Relaxed surfaces of BaMgIn (P4/nmm)

Miller indices refer to the conventional cell with roughly a = 5.0 Å, c = 8.3 Å. A slab's termination, or an adsorbate's site, needn't be the most stable one. Unless it was free, the lattice is the bulk crystal's, which may come from another functional.

A (001) slab (4 Ba, 4 In and 4 Mg atoms), relaxed in r2SCAN:
12
Lattice="5.0073 0 0 0 5.0073 0 0 0 29.5204" pbc="T T F"
Ba 3.756 3.756 7.929
In 1.252 1.252 8.927
Mg 3.756 1.252 10.631
Mg 1.252 3.756 10.631
In 3.756 3.756 12.316
Ba 1.252 1.252 13.379
Ba 3.756 3.756 16.141
In 1.252 1.252 17.205
Mg 3.756 1.252 18.889
Mg 1.252 3.756 18.889
In 3.756 3.756 20.593
Ba 1.252 1.252 21.592
